Relaxed structures: I-43d Bi4Si3O12(110) on F-43m GaAs(110)

2 cells of Bi4Si3O12(110) on 6 of GaAs(110), with [001] along [1-1-1]; the film is strained by −4.4% and −4.4% in the plane and +2.9% along its normal. The learned potential PET-MAD placed the film on the substrate, for up to three pairs of terminations. DFT then relaxed up to 6 Å on each side of the interface, with the rest of the substrate held and the rest of the film rigid, and the same atoms of each slab alone.

The interface (72 As, 40 Bi, 72 Ga, 120 O and 30 Si atoms), relaxed in r2SCAN+rVV10:
334
Lattice="7.9899 5.6497 0 -7.9899 11.2994 0 0 0 57.6" pbc="T T F"
As -0.008 1.229 7.198
As -4.003 6.878 7.198
As -0.008 6.878 7.198
As 3.987 6.878 7.198
As -4.003 12.528 7.198
As -0.008 12.528 7.198
Ga 1.99 2.421 7.867
Ga -2.005 8.071 7.867
Ga 1.99 8.071 7.867
Ga 5.985 8.071 7.867
Ga -2.005 13.72 7.867
Ga 1.99 13.72 7.867
Ga -0.001 0.015 9.351
Ga -3.996 5.665 9.351
Ga -0.001 5.665 9.351
Ga 3.994 5.665 9.351
Ga -3.996 11.314 9.351
Ga -0.001 11.314 9.351
As -2 4.246 9.451
As 1.995 4.246 9.451
As 5.99 4.246 9.451
As -5.995 9.896 9.451
As -2 9.896 9.451
As 1.995 9.896 9.451
As -0.001 1.387 11.417
Ga 1.997 2.811 11.448
As -3.996 7.037 11.417
As -0.001 7.037 11.417
As 3.994 7.037 11.417
Ga -1.998 8.46 11.448
Ga 1.997 8.46 11.448
Ga 5.992 8.46 11.448
As -3.996 12.687 11.417
As -0.001 12.687 11.417
Ga -1.998 14.11 11.448
Ga 1.997 14.11 11.448
Ga 0 0 13.43
As -1.998 4.237 13.43
As 1.998 4.237 13.43
As 5.992 4.237 13.43
Ga -3.995 5.65 13.43
Ga 0 5.65 13.43
Ga 3.995 5.65 13.43
As -5.992 9.887 13.43
As -1.997 9.887 13.43
As 1.997 9.887 13.43
Ga -3.995 11.299 13.43
Ga 0 11.299 13.43
As 0 1.412 15.428
Ga -1.997 2.825 15.428
Ga 1.998 2.825 15.428
As -3.995 7.062 15.428
As 0 7.062 15.428
As 3.995 7.062 15.428
Ga -5.992 8.475 15.428
Ga -1.998 8.475 15.428
Ga 1.998 8.475 15.428
As -3.995 12.712 15.428
As 0 12.712 15.428
Ga -1.998 14.124 15.428
Ga 0 0 17.425
As -1.998 4.237 17.425
As 1.998 4.237 17.425
As 5.992 4.237 17.425
Ga -3.995 5.65 17.425
Ga 0 5.65 17.425
Ga 3.995 5.65 17.425
As -5.992 9.887 17.425
As -1.997 9.887 17.425
As 1.997 9.887 17.425
Ga -3.995 11.299 17.425
Ga 0 11.299 17.425
As 0 1.412 19.423
Ga -1.997 2.825 19.423
Ga 1.998 2.825 19.423
As -3.995 7.062 19.423
As 0 7.062 19.423
As 3.995 7.062 19.423
Ga -5.992 8.475 19.423
Ga -1.998 8.475 19.423
Ga 1.998 8.475 19.423
As -3.995 12.712 19.423
As 0 12.712 19.423
Ga -1.998 14.124 19.423
Ga 0 0 21.42
As -1.998 4.237 21.42
As 1.998 4.237 21.42
As 5.992 4.237 21.42
Ga -3.995 5.65 21.42
Ga 0 5.65 21.42
Ga 3.995 5.65 21.42
As -5.992 9.887 21.42
As -1.997 9.887 21.42
As 1.997 9.887 21.42
Ga -3.995 11.299 21.42
Ga 0 11.299 21.42
As 0 1.412 23.418
Ga -1.997 2.825 23.418
Ga 1.998 2.825 23.418
As -3.995 7.062 23.418
As 0 7.062 23.418
As 3.995 7.062 23.418
Ga -5.992 8.475 23.418
Ga -1.998 8.475 23.418
Ga 1.998 8.475 23.418
As -3.995 12.712 23.418
As 0 12.712 23.418
Ga -1.998 14.124 23.418
As -2.023 4.24 25.39
As 1.975 4.234 25.415
Ga -0.022 5.638 25.388
Ga 3.985 5.628 25.381
As -5.95 9.869 25.427
As 1.997 9.887 25.426
Ga -7.958 11.265 25.383
Ga -3.981 11.318 25.431
Ga -0.011 11.293 25.396
As -1.992 15.534 25.426
Ga -4.009 5.685 25.47
As -2.008 9.859 25.453
Ga 6.013 8.402 27.318
As 0.029 12.84 27.323
As 0.042 1.403 27.375
As -0.025 7.071 27.389
As 3.971 7.062 27.379
Ga 1.96 8.483 27.439
As -4.002 12.751 27.419
Ga 2.026 2.874 27.459
Ga -5.914 8.545 27.504
Ga -2.053 8.458 27.502
Ga -2.031 14.184 27.491
As -4.013 6.991 27.584
Ga 0.008 11.018 28.831
Ga 4.029 5.217 28.934
Ga 0.144 5.284 28.989
Ga -0.01 16.534 28.97
As -1.943 4.116 29.303
As -2.096 9.976 29.45
Ga -4.122 11.389 29.437
Ga 3.88 10.989 29.478
As 1.843 9.641 29.573
As -5.979 9.783 29.615
As 2.057 4.026 29.662
As -1.986 15.359 29.692
O -4.17 12.4 31.002
O -3.943 5.741 31.257
Bi -1.341 2.479 31.529
Bi -0.711 10.338 31.985
O -0.243 4.078 32.108
O 0.265 12.217 32.131
O 4.9 8.957 32.332
Si -3.491 12.56 32.454
Si 4.282 10.481 32.554
O 1.47 5.864 32.671
O -2.452 11.312 32.725
O -2.773 13.971 32.801
Bi 2.468 7.69 32.884
Bi -5.708 10.37 32.876
O 0.701 14.691 32.947
Si 0.86 4.49 33.223
O -1.503 8.321 33.248
Si 0.914 13.138 33.28
O 2.086 3.426 33.392
O 2.918 9.995 33.351
O 2.492 12.73 33.531
O 6.29 5.149 33.569
O -2.772 5.66 33.588
Bi 4.322 4.339 33.675
O -4.577 12.326 33.675
O -7.114 11.632 33.83
O -0.986 2.021 34.013
Si 7.299 6.102 34.345
Bi -3.521 7.532 34.264
O 1.005 8.321 34.292
O -0.458 10.403 34.378
Si -0.547 8.774 34.454
O 0.147 4.618 34.709
O 3.293 6.85 34.657
O -5.119 9.668 34.837
O 0.24 12.923 34.787
Bi 2.075 1.989 35.153
Bi -1.777 3.664 35.237
Bi -1.71 12.048 35.2
Bi 2.05 10.63 35.26
O 3.966 3.267 35.713
O 7.37 5.757 35.942
O -4.128 6.098 35.917
O -0.972 8.265 35.923
Si 3.535 7.473 36.144
O -2.897 10.096 36.22
Si -4.501 10.301 36.209
O 3.112 9.04 36.267
Bi 0.44 6.374 36.44
O 5.12 7.444 36.402
O -4.772 11.876 36.427
Bi 0.422 14.882 36.442
O -1.629 5.591 36.597
O -1.623 14.067 36.553
O -0.615 2.9 36.931
O -0.651 11.331 36.98
Si -3.044 6.132 37.145
Si -3.061 14.607 37.079
O 2.703 6.679 37.295
O -5.297 9.539 37.406
O 4.942 4.849 37.58
O -3.048 7.674 37.58
O 1.801 2.459 37.839
Bi 6.38 6.434 37.807
Bi -1.609 9.258 37.807
O 1.801 10.934 37.839
O 0.853 4.864 37.907
O 0.853 13.338 37.907
Si 0.451 3.311 38.076
Si 0.451 11.786 38.076
O -3.447 5.287 38.45
O -0.162 7.37 38.4
O -3.447 13.761 38.45
O -0.162 15.845 38.4
Bi 2.983 5.272 39.017
Bi -5.007 8.096 39.017
Bi 2.982 9.508 38.961
Bi -5.008 12.332 38.961
O 4.541 6.702 39.526
O -3.449 9.526 39.526
O -0.162 3.132 39.578
O -0.162 11.607 39.578
Si 0.45 7.545 39.903
Si 0.45 16.019 39.903
O 0.856 0.621 40.076
O 1.801 6.694 40.14
O 0.856 9.096 40.076
O -6.188 9.519 40.14
Bi -1.611 5.017 40.171
Bi -1.611 13.492 40.171
O 4.94 9.085 40.401
O -3.05 11.909 40.401
O 2.675 2.439 40.66
O 2.675 10.913 40.66
Si 4.97 7.535 40.852
Si -3.02 10.36 40.852
O -0.598 7.065 41.045
O -0.598 15.539 41.045
O 6.421 6.989 41.302
O -1.569 9.814 41.302
Bi 0.405 2.173 41.531
Bi 0.405 10.648 41.531
O 3.123 4.831 41.566
O -2.921 5.962 41.63
O -4.867 7.655 41.566
O -2.921 14.437 41.63
Si 3.471 3.273 41.802
Si 3.471 11.747 41.802
O -0.898 4.16 42.124
O -0.898 12.635 42.124
O 4.042 7.407 42.178
O -3.948 10.232 42.178
Bi 6.168 5.005 42.738
Bi 2.172 6.419 42.689
Bi -1.822 7.83 42.738
Bi -5.817 9.244 42.689
O 0.045 0.347 43.251
O 3.101 2.749 43.303
O 0.045 8.822 43.251
O 3.101 11.223 43.303
Si -0.523 4.683 43.623
Si -0.523 13.158 43.623
O 1.074 4.547 43.794
O 1.075 13.022 43.794
O -0.868 6.243 43.858
Bi 4.399 9.237 43.894
Bi -3.591 12.062 43.894
O -0.868 14.717 43.858
O 2.425 8.403 44.12
O -5.565 11.228 44.12
O 3.394 5.657 44.385
O -4.596 8.481 44.385
Si 0.993 8.978 44.549
Si -6.997 11.803 44.549
O -1.32 3.873 44.776
O -1.32 12.348 44.776
O 0.958 2.066 44.945
O 0.958 10.541 44.945
O 5.737 5.227 45.239
O -2.253 8.052 45.239
Bi 2.408 3.633 45.256
O 4.875 7.671 45.305
O -3.114 10.496 45.305
Bi 2.408 12.107 45.256
Si 4.442 6.147 45.525
Si -3.548 8.972 45.525
O 0.501 8.207 45.912
O 3.881 10.178 45.901
O -7.489 11.032 45.912
O -4.109 13.003 45.901
Bi -0.904 2.369 46.346
Bi -0.904 10.843 46.346
Bi -1.07 6.61 46.404
Bi -1.07 15.084 46.404
O 0.679 3.743 46.963
O 3.821 5.975 47.036
O -4.169 8.8 47.036
O 0.679 12.217 46.963
Si 4.358 10.206 47.465
Si -3.632 13.031 47.465
O 0.894 6.153 47.605
O 0.894 14.628 47.605
O -2.343 3.528 47.725
O -3.112 6.089 47.706
Bi 2.059 8.02 47.705
Bi -5.931 10.844 47.705
O -2.343 12.002 47.725
O -3.112 14.564 47.706
O 6.556 5.307 47.964
O -1.434 8.132 47.964
Si 0.914 4.682 48.307
Si 0.914 13.157 48.307
O 3.259 9.746 48.546
O -4.731 12.571 48.546
O -0.353 1.959 48.687
O -0.353 10.433 48.687
Bi 4.353 4.961 48.87
Bi -3.637 7.786 48.87
O 2.33 4.412 48.964
O 2.33 12.886 48.964
Si 7.35 6.06 49.231
Si -0.64 8.885 49.231
O -0.322 4.659 49.37
O 0.806 8.231 49.379
O -7.184 11.056 49.379
O -0.322 13.134 49.37
Bi -1.667 3.153 49.798
Bi -1.667 11.627 49.798
O 6.277 6.306 50.363
O -1.713 9.131 50.363

The strained slab of I-43d Bi4Si3O12(110) alone (40 Bi, 120 O and 30 Si atoms), relaxed in r2SCAN+rVV10:
190
Lattice="7.9899 5.6497 0 -7.9899 11.2994 0 0 0 33.6" pbc="T T F"
O 4.451 9.234 7.301
O -3.537 12.069 7.294
Bi -1.383 2.759 7.943
Bi -1.39 11.236 7.939
O 4.351 3.463 8.25
O 0.44 3.722 8.213
O -3.64 6.282 8.248
O 0.433 12.198 8.208
Si 4.424 10.34 8.469
Si -3.568 13.171 8.467
Bi 2.275 7.843 8.807
Bi -5.715 10.665 8.807
O 0.901 6.258 8.94
O 0.898 14.732 8.938
O -2.066 4.405 9.129
O 6.409 5.43 9.087
O -1.581 8.243 9.09
O -2.07 12.88 9.13
Si 0.888 4.728 9.406
Si 0.884 13.201 9.403
O 3.311 9.858 9.595
O -4.684 12.685 9.589
O 2.346 4.224 9.938
O 2.342 12.694 9.932
Bi 4.479 4.653 9.98
Bi -3.514 7.474 9.977
O 0.891 8.903 9.994
O -7.096 11.723 9.997
O -1.105 2.091 10.06
O -1.114 10.561 10.055
Si 7.26 6.144 10.235
Si -0.732 8.967 10.235
O 3.236 7.007 10.543
O -4.757 9.831 10.544
O 0.047 4.6 10.829
O 0.046 13.072 10.827
Bi 2.079 2.202 11.236
Bi 2.077 10.675 11.236
Bi -1.885 3.74 11.364
Bi -1.886 12.213 11.363
O 4.076 3.072 11.773
O 7.021 5.625 11.763
O -3.915 5.898 11.773
O -0.965 8.451 11.765
Si 3.464 7.484 12.105
Si -4.526 10.309 12.105
O 2.907 8.982 12.348
O -5.077 11.808 12.347
Bi 0.428 6.431 12.401
O 5.034 7.45 12.417
O -2.955 10.272 12.415
Bi 0.427 14.905 12.401
O -1.548 5.635 12.715
O -1.547 14.108 12.715
O -0.596 2.821 12.92
O -0.597 11.296 12.92
Si -3.019 6.15 13.118
Si -3.019 14.624 13.118
O 2.686 6.549 13.181
O -5.305 9.377 13.183
O 4.934 4.863 13.548
O -3.056 7.688 13.548
O 1.792 2.473 13.807
Bi 6.372 6.448 13.775
Bi -1.618 9.273 13.775
O 1.792 10.948 13.807
O 0.845 4.878 13.875
O 0.845 13.352 13.875
Si 0.442 3.325 14.044
Si 0.442 11.8 14.044
O -3.456 5.301 14.418
O -0.171 7.384 14.368
O -3.456 13.776 14.418
O -0.171 15.859 14.368
Bi 2.974 9.522 14.929
Bi -5.016 12.347 14.929
Bi 2.974 5.286 14.984
Bi -5.016 8.111 14.984
O -0.17 3.146 15.546
O 4.532 6.716 15.493
O -3.458 9.54 15.493
O -0.17 11.621 15.546
Si 0.442 7.559 15.87
Si 0.442 16.033 15.87
O 0.848 0.635 16.044
O 0.848 9.11 16.044
Bi -1.619 5.031 16.139
O 1.793 6.708 16.108
O -6.197 9.533 16.108
Bi -1.619 13.506 16.139
O 4.931 9.099 16.369
O -3.059 11.924 16.369
O 2.667 2.453 16.628
O 2.667 10.928 16.628
Si 4.962 7.549 16.819
Si -3.028 10.374 16.819
O -0.606 7.079 17.013
O -0.606 15.553 17.013
O 6.412 7.003 17.27
O -1.578 9.828 17.27
Bi 0.396 2.187 17.499
O 3.114 4.845 17.534
O -4.876 7.67 17.534
Bi 0.396 10.662 17.499
O -2.93 5.976 17.597
O -2.929 14.451 17.597
Si 3.462 3.287 17.77
Si 3.462 11.761 17.77
O -0.907 4.174 18.092
O 4.033 7.421 18.146
O -3.957 10.246 18.146
O -0.907 12.649 18.092
Bi 6.16 5.019 18.705
Bi 2.164 6.434 18.657
Bi -1.83 7.844 18.705
Bi -5.826 9.258 18.657
O 0.036 0.361 19.218
O 0.036 8.836 19.218
O 3.093 2.763 19.271
O 3.093 11.237 19.271
Si -0.531 4.697 19.591
Si -0.531 13.172 19.591
O 1.066 4.561 19.761
O -0.876 6.257 19.826
O 1.066 13.036 19.761
O -0.876 14.732 19.826
Bi 4.391 9.251 19.862
Bi -3.599 12.076 19.862
O 2.416 8.418 20.088
O -5.574 11.242 20.088
O 3.385 5.671 20.353
O -4.605 8.496 20.353
Si 0.984 8.992 20.517
Si -7.006 11.817 20.517
O -1.328 3.887 20.744
O -1.328 12.362 20.744
O 0.949 2.081 20.913
O 0.949 10.555 20.913
Bi 2.4 3.647 21.224
O 5.729 5.241 21.207
O -2.261 8.066 21.207
Bi 2.4 12.121 21.224
O 4.867 7.685 21.272
O -3.123 10.51 21.272
Si 4.433 6.161 21.493
Si -3.557 8.986 21.493
O 0.492 8.221 21.88
O 3.873 10.192 21.868
O -7.498 11.046 21.88
O -4.117 13.017 21.868
Bi -0.913 2.383 22.314
Bi -0.913 10.857 22.314
Bi -1.079 6.624 22.371
Bi -1.079 15.098 22.371
O 0.67 3.757 22.931
O 0.67 12.231 22.931
O 3.812 5.99 23.004
O -4.178 8.815 23.004
Si 4.349 10.22 23.433
Si -3.641 13.045 23.433
O 0.885 6.168 23.572
O 0.885 14.642 23.572
O -2.352 3.542 23.693
O -3.12 6.103 23.674
Bi 2.051 8.034 23.672
Bi -5.939 10.858 23.672
O -2.352 12.016 23.693
O -3.12 14.578 23.674
O 6.547 5.322 23.932
O -1.442 8.146 23.932
Si 0.905 4.697 24.275
Si 0.905 13.171 24.275
O 3.251 9.76 24.514
O -4.739 12.585 24.514
O -0.361 1.973 24.655
O -0.361 10.447 24.655
Bi 4.345 4.975 24.838
Bi -3.645 7.8 24.838
O 2.321 4.426 24.931
O 2.321 12.9 24.931
Si 7.341 6.074 25.198
Si -0.649 8.899 25.198
O -0.33 4.673 25.338
O 0.797 8.245 25.346
O -7.192 11.07 25.346
O -0.33 13.148 25.338
Bi -1.675 3.167 25.766
Bi -1.675 11.642 25.766
O 6.268 6.32 26.331
O -1.722 9.145 26.331
